Relaxed structures from a DFT study of interstitial H near the interface of Si3N4 on the polar faces of GaN

They can include metastable forms and reference structures, such as a clean host or a free molecule. Learned potentials proposed many of the starting structures, and made any amorphous part.

A periodic cell (Ga75H22N146Si50, charge -1), relaxed in r2SCAN:
293
Lattice="11.4786 0 0 -0.4415 11.4701 0 -0.2932 -0.2245 23.9293" pbc="T T T"
H 7.202 10.317 0.02
N 10.259 1.048 0.278
N 0.041 6.599 0.54
N 9.139 4.5 0.64
N 3.877 2.712 0.841
N 0.842 3.576 0.807
N 6.126 4.992 0.766
N 2.179 8.857 0.843
N 10.573 9.584 0.796
N 4.326 11.107 0.789
N 1.693 0.449 0.887
N 7.09 2 0.857
N 3.072 5.787 0.871
N 8.304 7.391 0.935
N 5.273 8.09 0.905
N 7.418 10.414 1.003
Ga 0.348 1.696 1.348
Ga 8.851 2.554 1.348
Ga 10.156 7.797 1.349
Ga 9.257 10.936 1.254
Ga 5.738 3.174 1.425
Ga 10.914 4.742 1.439
Ga 4.758 6.274 1.421
Ga 1.774 7.018 1.36
Ga 0.852 10.191 1.394
Ga 6.569 0.309 1.465
Ga 3.38 0.911 1.472
Ga 2.611 4.088 1.458
Ga 7.834 5.599 1.455
Ga 3.924 9.351 1.497
Ga 7.003 8.637 1.569
H 10.374 2.839 1.87
N 10.105 7.84 3.319
N 9.222 10.943 3.272
N 6.522 0.193 3.42
N 3.479 0.946 3.426
N 0.367 1.712 3.376
N 8.702 2.493 3.44
N 5.634 3.264 3.389
N 2.561 4.001 3.409
N 10.955 4.827 3.369
N 7.868 5.554 3.384
N 4.814 6.319 3.395
N 1.688 7.082 3.355
N 3.906 9.36 3.419
N 0.818 10.113 3.374
N 7.002 8.62 3.474
Ga 1.684 0.441 3.994
Ga 10.076 1.247 3.998
Ga 6.963 1.989 4.026
Ga 3.887 2.737 4.035
Ga 0.792 3.492 3.997
Ga 9.192 4.258 4.014
Ga 6.1 5.029 4.026
Ga 3.019 5.802 3.98
Ga -0.057 6.591 4.016
Ga 8.351 7.335 4.017
Ga 2.118 8.851 4.021
Ga 10.525 9.65 3.961
Ga 7.464 10.44 4.002
Ga 5.229 8.085 4.06
Ga 4.341 11.15 4.064
N 10.523 9.646 5.935
N 1.688 0.449 5.978
N 10.089 1.216 5.98
N 6.973 1.979 5.994
N 3.89 2.742 5.993
N 0.803 3.507 5.965
N 9.206 4.283 5.971
N 6.109 5.03 5.975
N 3.017 5.802 5.953
N -0.07 6.58 5.972
N 8.338 7.344 5.964
N 5.223 8.095 5.999
N 2.126 8.869 5.976
N 7.451 10.416 5.965
N 4.336 11.152 6.013
Ga 6.549 0.197 6.619
Ga 3.441 0.962 6.628
Ga 0.376 1.725 6.624
Ga 8.751 2.488 6.585
Ga 5.654 3.247 6.615
Ga 2.566 4.022 6.603
Ga 10.975 4.787 6.597
Ga 7.876 5.556 6.575
Ga 4.778 6.299 6.6
Ga 1.707 7.081 6.593
Ga 10.1 7.877 6.597
Ga 7.002 8.627 6.574
Ga 3.887 9.366 6.615
Ga 0.803 10.146 6.618
Ga 9.214 10.909 6.614
N 8.754 2.495 8.549
N 7.873 5.568 8.515
N 1.714 7.086 8.54
N 6.993 8.627 8.524
N 6.542 0.187 8.582
N 3.443 0.966 8.589
N 0.387 1.726 8.607
N 5.657 3.24 8.566
N 2.572 4.018 8.567
N 10.99 4.789 8.554
N 4.783 6.289 8.552
N 10.106 7.904 8.554
N 3.887 9.355 8.558
N 0.813 10.145 8.598
N 9.211 10.905 8.58
Ga 9.2 4.299 9.127
Ga -0.057 6.6 9.138
Ga 8.332 7.355 9.122
Ga 5.231 8.082 9.14
Ga 10.082 1.227 9.195
Ga 6.988 1.978 9.19
Ga 3.889 2.75 9.225
Ga 0.829 3.512 9.245
Ga 6.123 5.02 9.165
Ga 3.009 5.799 9.2
Ga 2.13 8.856 9.222
Ga 7.442 10.394 9.193
Ga 4.312 11.138 9.183
Ga 1.703 0.441 9.286
Ga 10.543 9.677 9.285
N 8.344 7.378 11.039
N 10.062 1.242 11.139
N 9.195 4.341 11.055
N 6.139 4.986 11.116
N 3.004 5.802 11.147
N -0.06 6.635 11.06
N 5.245 8.047 11.078
N 4.274 11.092 11.121
N 6.99 1.96 11.162
N 3.892 2.756 11.181
N 0.826 3.526 11.246
N 2.145 8.831 11.181
N 7.43 10.392 11.163
N 1.717 0.427 11.274
N 10.555 9.742 11.321
Ga 6.475 0.154 11.715
Ga 8.772 2.564 11.695
Ga 10.958 4.867 11.651
Ga 7.87 5.623 11.716
Ga 4.795 6.253 11.706
Ga 10.092 7.898 11.731
Ga 6.998 8.586 11.704
Ga 5.666 3.217 11.776
Ga 1.674 7.05 11.815
Ga 3.93 9.281 11.751
Ga 3.489 0.963 11.87
Ga 0.348 1.711 11.855
Ga 2.601 4.053 11.926
Ga 9.127 10.999 11.869
Ga 0.929 10.102 12.01
H 0.2 1.519 13.393
N 6.105 -0.012 13.546
H 3.777 1.122 13.451
N 8.944 2.95 13.548
N 10.794 5.199 13.584
N 8.082 5.775 13.634
N 5.014 6.101 13.601
N 9.999 7.818 13.628
N 6.986 8.28 13.592
N 1.404 7.122 13.739
N 4.062 8.677 13.742
N 2.955 4.274 13.797
N 9.028 -0.011 13.931
N 5.582 3.131 13.864
H -0.014 4.534 14
N 1.575 9.809 13.954
H 6.554 3.378 14.084
Si 9.15 4.571 14.08
Si 8.403 7.418 14.148
H 4.265 9.615 14.124
Si 5.499 7.608 14.194
Si -0.216 6.834 14.263
H 0.452 2.658 14.443
Si 4.561 4.646 14.353
Si 2.387 8.33 14.48
H 9.328 10.964 14.48
Si 5.596 1.321 14.57
Si 6.962 11.169 14.616
Si 8.837 1.71 14.705
N 0.556 3.396 15.145
Si 0.903 10.594 15.245
N 7.258 1.369 15.272
Si 2.179 3.902 15.264
N 1.529 0.802 15.491
N 9.205 4.323 15.746
N 10.679 10.64 15.663
N 3.373 2.733 15.841
N 4.659 0.45 15.899
N 10.103 1.832 15.895
N 5.697 7.644 15.903
N 8.473 7.856 15.853
N 6.593 10.168 15.923
N -0.383 6.784 16.01
N 4.716 4.827 16.082
Si 10.618 3.455 16.167
N 2.807 8.035 16.166
Si -0.096 0.801 16.268
Si 3.025 1.17 16.273
H 9.052 5.114 16.359
N 1.958 5.251 16.392
Si 7.042 8.582 16.441
Si 9.811 7.581 16.894
Si 4.379 7.922 16.899
N 1.296 10.026 16.887
Si 5.276 10.859 16.918
Si 4.544 3.335 16.974
H 6.431 2.055 17.059
Si 3.454 5.388 17.199
Si 0.506 5.748 17.15
Si -0.358 10.197 17.288
N 4.251 9.572 17.524
N 11.079 4.207 17.602
Si 2.514 9.162 17.601
N 5.702 2.355 17.711
H 6.818 6.048 17.833
N 2.599 1.346 17.918
N 10.313 8.912 17.926
N -0.136 0.317 17.984
N 9.403 6.431 18.082
N 4.071 6.692 18.095
N 7.088 8.762 18.149
N 6.855 0.116 18.167
N 3.503 3.994 18.188
H 2.065 0.602 18.34
H 8.732 2.139 18.634
N 0.611 6.744 18.582
Si 7.932 5.992 18.792
Si 2.683 2.724 18.93
Si 7.375 10.356 18.878
Si 10.06 3.883 19.039
Si 5.912 1.271 19.15
N 9.641 2.203 19.083
N 8.355 4.423 19.323
N 2.114 8.844 19.331
Si 10.367 0.689 19.4
Si 10.573 6.508 19.37
N 8.988 10.669 19.472
Si 10.117 9.297 19.632
Si 6.507 8.121 19.719
Si 4.281 6.27 19.822
N 4.984 -0.074 19.948
N 1.31 3.026 19.948
Si 1.609 7.263 19.943
N 3.833 2.287 20.105
N 10.932 4.968 20.06
N 5.428 4.895 20.153
N 7.507 6.86 20.244
N 2.572 5.856 20.261
N 9.905 7.774 20.303
N 4.898 7.916 20.268
N 6.642 9.748 20.311
N 6.409 2.469 20.363
Si 7.118 4.038 20.43
N 2.155 0.314 20.495
Si 1.127 4.647 20.604
N -0.022 9.891 20.583
Si 1.723 10.06 20.58
Si 3.785 0.731 20.796
Si 4.902 3.363 20.754
Si 4.785 9.73 20.806
Si 1.137 1.594 21.038
N 10.999 0.941 21.086
H -0.381 10.716 21.085
Si 8.709 7.379 21.468
H 0.166 8.224 21.515
N 0.71 7.362 21.553
N 3.142 9.875 21.676
Si 7.266 10.107 21.91
N 8.344 0.299 22.051
N 7.362 4.313 22.155
H 7.533 0.889 22.255
N 0.782 4.824 22.303
N 9.559 6.035 22.337
N 8.218 8.76 22.306
N 4.524 3.633 22.408
N 5.532 10.138 22.401
N 4.095 0.936 22.469
Si 9.814 1.214 22.489
N 1.693 2.292 22.516
N 10.128 3.022 22.536
H 5.487 6.117 22.56
Si -0.155 6.228 22.659
Si 8.969 4.407 22.829
Si 5.791 4.723 22.946
Si 0.395 3.345 23.033
Si 4.062 10.827 22.969
Si 3.439 2.399 23.051
H 1.939 8.633 23.75
H 10.23 9.358 23.704
H 5.02 7.918 23.815
H 7.96 7.315 23.853

A periodic cell (Ga75H22N146Si50, charge +1), relaxed in r2SCAN:
293
Lattice="11.4786 0 0 -0.4415 11.4701 0 -0.2932 -0.2245 23.9293" pbc="T T T"
H 7.2 10.346 0.008
N 10.574 0.857 0.098
N 0.032 6.608 0.557
N 9.158 4.449 0.709
N 6.945 2.004 0.802
N 3.806 2.716 0.84
N 0.739 3.56 0.836
N 6.116 5.001 0.768
N 2.186 8.848 0.837
N 10.58 9.577 0.806
N 4.33 11.099 0.786
N 1.737 0.399 0.876
N 3.053 5.779 0.858
N 8.305 7.4 0.925
N 5.27 8.093 0.893
N 7.42 10.442 0.99
Ga 9.249 10.898 1.286
Ga 0.503 1.696 1.383
Ga 8.469 2.781 1.438
Ga 5.614 3.213 1.422
Ga 10.95 4.882 1.438
Ga 4.738 6.284 1.421
Ga 1.783 7.029 1.373
Ga 10.148 7.807 1.377
Ga 0.875 10.151 1.43
Ga 6.532 0.294 1.465
Ga 3.414 0.892 1.477
Ga 2.568 4.101 1.47
Ga 7.807 5.642 1.467
Ga 3.927 9.348 1.499
Ga 6.993 8.649 1.558
N 0.349 1.752 3.33
N 8.769 2.548 3.318
N 10.101 7.852 3.329
N 9.222 10.957 3.263
N 6.53 0.219 3.408
N 3.475 0.961 3.42
N 5.635 3.28 3.378
N 2.557 4.014 3.409
N 10.96 4.844 3.353
N 7.861 5.575 3.383
N 4.806 6.335 3.387
N 1.689 7.099 3.356
N 3.908 9.379 3.416
N 0.817 10.127 3.384
N 6.999 8.637 3.459
Ga 1.684 0.455 4.006
Ga 10.088 1.245 3.988
Ga 6.967 2.008 4.013
Ga 3.883 2.75 4.05
Ga 0.795 3.525 4.016
Ga 9.209 4.324 4.029
Ga 6.088 5.052 4.037
Ga 3.018 5.819 3.998
Ga -0.05 6.616 4.037
Ga 8.342 7.361 4.034
Ga 2.127 8.865 4.041
Ga 10.529 9.656 3.986
Ga 7.454 10.447 4.012
Ga 5.226 8.1 4.067
Ga 4.34 11.165 4.075
N 10.084 1.239 5.943
N 10.521 9.663 5.937
N 1.681 0.47 5.967
N 6.995 2.003 5.954
N 3.893 2.756 5.99
N 0.801 3.522 5.961
N 9.208 4.296 5.956
N 6.108 5.046 5.97
N 3.016 5.816 5.955
N -0.07 6.595 5.975
N 8.336 7.36 5.966
N 5.224 8.109 5.995
N 2.127 8.886 5.981
N 7.451 10.432 5.957
N 4.339 11.172 6.009
Ga 6.554 0.217 6.62
Ga 3.44 0.977 6.638
Ga 0.372 1.743 6.636
Ga 8.758 2.507 6.601
Ga 5.66 3.263 6.617
Ga 2.569 4.037 6.618
Ga 10.978 4.804 6.613
Ga 7.872 5.573 6.586
Ga 4.777 6.315 6.614
Ga 1.709 7.097 6.611
Ga 10.098 7.892 6.615
Ga 6.999 8.642 6.59
Ga 3.891 9.382 6.628
Ga 0.804 10.162 6.633
Ga 9.211 10.926 6.62
N 8.755 2.508 8.544
N 7.874 5.579 8.513
N 1.714 7.099 8.545
N 6.993 8.641 8.526
N 6.544 0.205 8.57
N 3.441 0.978 8.585
N 0.383 1.738 8.601
N 5.661 3.25 8.556
N 2.572 4.029 8.568
N 10.989 4.802 8.555
N 4.784 6.301 8.554
N 10.106 7.917 8.557
N 3.889 9.368 8.56
N 0.813 10.159 8.598
N 9.211 10.922 8.573
Ga 9.201 4.313 9.141
Ga 8.331 7.368 9.135
Ga 10.082 1.238 9.208
Ga 6.989 1.99 9.201
Ga 3.891 2.761 9.233
Ga 6.123 5.03 9.173
Ga 3.009 5.811 9.213
Ga -0.058 6.613 9.152
Ga 5.231 8.094 9.153
Ga 2.131 8.87 9.234
Ga 7.441 10.409 9.201
Ga 4.313 11.151 9.19
Ga 1.702 0.453 9.296
Ga 0.829 3.524 9.257
Ga 10.542 9.692 9.296
N 8.343 7.387 11.045
N 10.061 1.251 11.142
N 9.195 4.35 11.059
N 6.139 4.993 11.117
N -0.062 6.644 11.067
N 5.245 8.056 11.085
N 4.274 11.102 11.121
N 6.99 1.969 11.162
N 3.893 2.765 11.182
N 0.825 3.535 11.248
N 3.003 5.81 11.153
N 2.145 8.839 11.185
N 7.428 10.403 11.162
N 1.715 0.437 11.274
N 10.552 9.752 11.323
Ga 6.474 0.163 11.722
Ga 8.771 2.573 11.703
Ga 10.957 4.876 11.662
Ga 7.868 5.632 11.725
Ga 4.795 6.261 11.714
Ga 10.091 7.907 11.742
Ga 6.997 8.597 11.713
Ga 5.666 3.226 11.785
Ga 1.674 7.058 11.825
Ga 3.93 9.29 11.761
Ga 3.487 0.973 11.876
Ga 0.347 1.719 11.863
Ga 2.602 4.061 11.934
Ga 9.124 11.009 11.88
Ga 0.929 10.11 12.015
H 0.199 1.527 13.399
H 3.765 1.127 13.454
N 6.102 -0.007 13.551
N 8.94 2.955 13.552
N 10.792 5.202 13.593
N 8.081 5.781 13.639
N 5.015 6.105 13.606
N 10 7.824 13.637
N 6.986 8.288 13.601
N 1.404 7.124 13.747
N 4.063 8.68 13.749
N 2.954 4.278 13.805
N 9.025 -0.008 13.931
N 5.582 3.136 13.87
H -0.015 4.538 14.009
N 1.581 9.812 13.953
H 6.555 3.385 14.09
Si 9.147 4.575 14.087
H 4.265 9.618 14.132
Si 8.403 7.423 14.154
Si 5.498 7.611 14.2
Si -0.217 6.837 14.271
H 0.45 2.667 14.45
Si 4.561 4.651 14.359
Si 2.389 8.331 14.484
H 9.326 10.965 14.478
Si 5.601 1.328 14.576
Si 6.961 11.169 14.62
Si 8.833 1.714 14.708
N 0.556 3.399 15.158
Si 0.908 10.595 15.242
N 7.257 1.369 15.282
Si 2.179 3.905 15.272
N 1.533 0.804 15.491
N 10.68 10.639 15.654
N 9.2 4.324 15.754
N 4.659 0.457 15.906
N 10.1 1.833 15.898
N 3.375 2.74 15.853
N 5.694 7.644 15.911
N 8.47 7.856 15.861
N 6.591 10.169 15.931
N -0.386 6.784 16.021
N 4.717 4.835 16.09
Si -0.094 0.802 16.25
Si 10.614 3.457 16.172
N 2.806 8.035 16.175
Si 3.026 1.175 16.275
H 9.042 5.115 16.364
N 1.956 5.25 16.407
Si 7.038 8.583 16.443
Si 9.806 7.58 16.899
Si 4.378 7.925 16.907
N 1.294 10.028 16.889
Si 5.27 10.86 16.917
Si 4.549 3.343 16.981
H 6.428 2.055 17.067
Si 3.454 5.393 17.204
Si 0.502 5.748 17.156
Si -0.362 10.193 17.276
N 4.248 9.575 17.537
N 11.07 4.209 17.614
Si 2.51 9.164 17.6
N 5.707 2.364 17.726
N 2.598 1.35 17.924
H 6.797 6.054 17.86
N 10.314 8.911 17.934
N -0.136 0.317 17.97
N 9.391 6.434 18.096
N 4.066 6.696 18.11
N 6.852 0.116 18.173
N 3.513 4.003 18.204
N 7.084 8.759 18.157
H 2.05 0.609 18.334
H 8.744 2.146 18.548
N 0.602 6.736 18.601
Si 7.921 5.999 18.807
Si 2.683 2.732 18.926
Si 7.372 10.355 18.872
Si 10.046 3.888 19.039
Si 5.917 1.271 19.149
N 9.613 2.204 19.075
Si 10.354 0.69 19.349
N 8.343 4.431 19.346
N 2.104 8.845 19.341
Si 10.56 6.505 19.378
N 8.984 10.671 19.47
Si 10.114 9.296 19.633
Si 6.498 8.126 19.721
Si 4.272 6.275 19.829
Si 1.602 7.264 19.946
N 4.983 -0.068 19.961
N 1.311 3.036 19.954
N 3.81 2.295 20.126
N 10.914 4.965 20.083
N 5.423 4.896 20.185
N 2.561 5.858 20.285
N 7.496 6.869 20.266
N 9.902 7.773 20.322
N 4.892 7.922 20.281
N 6.641 9.755 20.317
N 6.4 2.464 20.39
Si 7.099 4.042 20.438
N 2.144 0.315 20.501
Si 1.12 4.652 20.607
N -0.031 9.889 20.602
Si 1.715 10.06 20.582
Si 3.775 0.734 20.796
Si 4.888 3.36 20.767
Si 4.779 9.731 20.803
N 10.988 0.967 21.039
Si 1.133 1.605 21.014
H -0.389 10.721 21.085
Si 8.694 7.393 21.475
H 0.154 8.222 21.537
N 0.698 7.359 21.578
N 3.136 9.876 21.683
Si 7.256 10.113 21.91
H 7.522 0.952 21.965
N 8.332 0.331 22.061
N 7.338 4.308 22.185
N 0.751 4.807 22.323
N 8.224 8.781 22.33
Si 9.803 1.25 22.352
N 4.494 3.635 22.425
N 9.534 6.028 22.379
N 5.53 10.147 22.407
N 4.066 0.938 22.479
N 1.64 2.274 22.535
N 10.065 3.011 22.554
H 5.463 6.133 22.57
Si -0.171 6.225 22.653
Si 8.938 4.4 22.833
Si 5.759 4.735 22.94
Si 3.402 2.399 23.042
Si 0.35 3.331 23.038
Si 4.052 10.827 22.958
H 1.939 8.631 23.743
H 10.212 9.317 23.713
H 11.078 0.025 23.788
H 7.97 7.338 23.843
H 5.009 7.924 23.802

A periodic cell (Ga75H22N146Si50, charge +1), relaxed in r2SCAN:
293
Lattice="11.4786 0 0 -0.4415 11.4701 0 -0.2932 -0.2245 23.9293" pbc="T T T"
H 7.419 10.204 0.004
N 10.206 1.253 0.415
N 0.084 6.624 0.574
N 6.252 4.963 0.682
N 1.732 0.45 0.808
N 7.048 1.94 0.789
N 3.888 2.732 0.814
N 0.824 3.621 0.771
N 3.112 5.784 0.819
N 2.213 8.861 0.827
N 10.593 9.63 0.782
N 4.328 11.093 0.757
N 8.371 7.323 0.949
N 5.327 8.079 0.868
N 9.25 4.283 1.006
N 7.484 10.384 0.995
Ga 0.456 1.71 1.318
Ga 9.294 10.973 1.317
Ga 6.572 0.243 1.416
Ga 3.415 0.918 1.443
Ga 8.77 2.421 1.371
Ga 5.758 3.171 1.38
Ga 4.826 6.246 1.356
Ga 1.851 7.036 1.379
Ga 10.187 7.84 1.381
Ga 0.894 10.199 1.381
Ga 2.641 4.101 1.453
Ga 11.025 4.866 1.475
Ga 7.903 5.537 1.505
Ga 3.968 9.334 1.477
Ga 7.06 8.595 1.559
N 0.399 1.752 3.311
N 8.83 2.465 3.349
N 5.705 3.258 3.348
N 4.868 6.305 3.344
N 10.157 7.843 3.33
N 9.273 10.935 3.295
N 6.575 0.181 3.379
N 3.518 0.95 3.391
N 2.616 4.005 3.392
N 11.029 4.829 3.387
N 7.918 5.544 3.419
N 1.744 7.088 3.353
N 3.957 9.357 3.396
N 0.863 10.129 3.352
N 7.053 8.604 3.46
Ga 1.725 0.458 3.979
Ga 10.151 1.222 4.018
Ga 7.037 1.976 3.979
Ga 3.949 2.737 4.015
Ga 0.857 3.505 4.015
Ga 9.257 4.254 4.006
Ga 6.143 5.023 4.028
Ga 3.079 5.806 3.979
Ga 0.002 6.601 4.04
Ga 8.398 7.33 4.037
Ga 5.275 8.072 4.043
Ga 2.169 8.865 4.018
Ga 10.582 9.646 3.983
Ga 7.502 10.422 4.003
Ga 4.386 11.151 4.044
N 7.035 1.98 5.944
N 3.062 5.805 5.944
N 10.57 9.645 5.942
N 1.725 0.457 5.955
N 10.139 1.216 5.976
N 3.939 2.743 5.969
N 0.852 3.505 5.966
N 9.254 4.27 5.955
N 6.149 5.029 5.969
N -0.025 6.583 5.981
N 8.385 7.343 5.973
N 5.264 8.09 5.981
N 2.167 8.874 5.968
N 7.493 10.411 5.957
N 4.378 11.156 5.991
Ga 6.594 0.201 6.601
Ga 3.483 0.966 6.615
Ga 0.423 1.728 6.639
Ga 8.798 2.485 6.592
Ga 5.705 3.241 6.6
Ga 2.618 4.023 6.604
Ga 11.02 4.786 6.603
Ga 7.921 5.55 6.574
Ga 4.821 6.299 6.605
Ga 1.753 7.085 6.602
Ga 10.143 7.877 6.616
Ga 7.04 8.621 6.579
Ga 3.932 9.366 6.607
Ga 0.848 10.152 6.626
Ga 9.255 10.904 6.62
N 8.787 2.494 8.548
N 7.911 5.567 8.513
N 1.747 7.088 8.546
N 7.027 8.622 8.524
N 6.576 0.19 8.563
N 3.473 0.971 8.577
N 0.421 1.726 8.611
N 5.693 3.237 8.551
N 2.607 4.021 8.565
N 11.024 4.791 8.556
N 4.816 6.29 8.553
N 10.143 7.903 8.566
N 3.921 9.354 8.55
N 0.848 10.15 8.605
N 9.246 10.903 8.581
Ga 9.235 4.3 9.134
Ga 8.369 7.356 9.136
Ga 5.265 8.084 9.145
Ga 10.116 1.223 9.199
Ga 7.018 1.977 9.189
Ga 3.923 2.754 9.221
Ga 0.861 3.515 9.248
Ga 6.157 5.019 9.159
Ga 3.041 5.801 9.207
Ga -0.024 6.6 9.155
Ga 2.164 8.857 9.231
Ga 7.472 10.392 9.187
Ga 4.343 11.14 9.165
Ga 1.738 0.444 9.292
Ga 10.576 9.674 9.298
N 10.086 1.238 11.141
N 9.221 4.342 11.062
N 6.164 4.991 11.11
N -0.035 6.633 11.082
N 8.38 7.383 11.057
N 5.271 8.051 11.085
N 4.29 11.094 11.103
N 7.007 1.96 11.161
N 3.911 2.766 11.187
N 0.842 3.528 11.246
N 3.023 5.801 11.157
N 2.167 8.828 11.196
N 7.451 10.389 11.155
N 1.744 0.433 11.293
N 10.578 9.736 11.343
Ga 6.495 0.149 11.698
Ga 8.791 2.56 11.687
Ga 10.981 4.867 11.669
Ga 7.892 5.627 11.714
Ga 4.817 6.254 11.701
Ga 7.025 8.586 11.715
Ga 3.523 0.971 11.843
Ga 5.69 3.229 11.782
Ga 1.695 7.046 11.838
Ga 10.127 7.891 11.776
Ga 3.954 9.284 11.754
Ga 0.366 1.717 11.864
Ga 2.605 4.056 11.934
Ga 9.144 10.996 11.865
Ga 0.95 10.103 12.018
H 0.213 1.551 13.403
N 6.076 -0.064 13.517
H 3.897 1.162 13.464
N 8.949 2.938 13.541
N 10.813 5.179 13.623
N 8.096 5.774 13.634
N 5.007 6.1 13.6
N 7.006 8.271 13.61
N 10.041 7.788 13.692
N 2.896 4.292 13.828
N 1.422 7.107 13.778
N 4.071 8.675 13.755
N 9.004 -0.023 13.924
N 5.545 3.147 13.86
H -0.013 4.494 14.024
N 1.58 9.806 13.971
H 6.508 3.387 14.121
Si 9.15 4.556 14.07
H 4.28 9.617 14.123
Si 8.425 7.406 14.169
Si 5.507 7.601 14.195
Si 4.518 4.656 14.346
Si -0.179 6.796 14.336
Si 5.509 1.287 14.5
H 0.41 2.64 14.508
Si 2.399 8.331 14.486
H 9.293 10.948 14.475
Si 6.928 11.159 14.592
Si 8.788 1.693 14.683
N 7.198 1.359 15.222
N 0.515 3.363 15.228
Si 2.139 3.888 15.302
Si 0.894 10.586 15.256
N 1.491 0.798 15.494
N 9.165 4.309 15.738
N 10.668 10.606 15.698
N 3.338 2.727 15.849
N 4.606 0.413 15.876
N 10.037 1.793 15.903
N 5.7 7.638 15.911
N 8.49 7.852 15.883
N 6.566 10.161 15.906
N 4.655 4.848 16.076
N -0.352 6.729 16.146
Si 10.539 3.409 16.186
N 2.795 8.013 16.181
Si -0.136 0.784 16.262
Si 2.993 1.161 16.274
H 8.988 5.103 16.336
Si 7.045 8.591 16.431
N 1.878 5.181 16.515
Si 9.819 7.575 16.941
Si 4.377 7.916 16.897
N 1.317 10.056 16.911
Si 5.244 10.847 16.886
H 6.36 2.016 16.965
Si 4.515 3.344 16.953
Si 3.425 5.398 17.219
Si 0.407 5.574 17.29
Si -0.337 10.201 17.32
N 4.242 9.556 17.544
N 5.653 2.32 17.642
Si 2.508 9.141 17.598
N 10.898 4.121 17.691
H 6.69 6.336 17.767
N 2.568 1.367 17.924
N -0.167 0.332 17.998
N 10.421 8.861 17.984
N 6.846 0.123 18.127
N 9.354 6.436 18.117
N 4.043 6.708 18.107
N 7.11 8.798 18.14
N 3.52 4.007 18.206
H 2.042 0.625 18.358
H 8.584 1.855 18.416
Si 7.795 6.042 18.677
N 7.929 4.334 18.822
Si 7.376 10.384 18.846
Si 2.644 2.761 18.904
Si 9.617 3.781 18.887
N 9.364 2.089 19.033
Si 5.885 1.262 19.072
N 0.549 6.165 19.11
N 1.988 8.802 19.324
Si 10.303 0.694 19.393
Si 10.32 6.344 19.54
N 8.985 10.648 19.48
Si 6.524 8.177 19.706
Si 10.127 9.288 19.652
Si 4.326 6.354 19.824
N 4.918 -0.024 19.884
N 1.254 3.195 19.884
N 5.368 4.924 20.117
Si 1.598 7.307 20.138
N 3.662 2.357 20.197
Si 6.952 4.029 20.172
N 10.005 4.783 20.241
N 7.507 6.881 20.216
N 4.917 7.982 20.247
N 6.272 2.467 20.275
N 6.627 9.821 20.285
N 2.707 5.985 20.417
N 9.916 7.776 20.355
N 2.086 0.369 20.488
Si 1.361 4.805 20.512
N -0.066 9.933 20.633
Si 1.669 10.113 20.569
Si 4.824 3.386 20.732
Si 3.73 0.763 20.781
Si 4.772 9.8 20.754
Si 1.107 1.705 20.999
N 10.949 1.052 21.066
H -0.423 10.767 21.111
Si 8.668 7.477 21.487
N 3.116 9.932 21.613
N 0.755 7.508 21.717
H 0.216 8.374 21.652
N 7.519 4.322 21.836
Si 9.26 4.546 21.809
Si 7.228 10.197 21.886
N 8.34 0.378 22.125
N 0.675 4.929 22.124
N 8.177 8.852 22.299
N 4.614 3.662 22.405
N 9.572 6.181 22.392
N 5.507 10.206 22.354
H 7.554 0.91 22.523
N 4.06 0.961 22.451
Si 9.787 1.334 22.492
N 1.701 2.413 22.467
N 10.139 3.127 22.509
H 5.722 6.122 22.49
Si -0.144 6.346 22.709
Si 5.971 4.71 22.843
Si 4.04 10.858 22.94
Si 3.472 2.451 23.023
Si 0.404 3.451 22.977
H 1.963 8.62 23.734
H 10.227 9.396 23.691
H 5.082 7.929 23.779
H 8.987 3.989 23.927
H 8.033 7.171 23.864
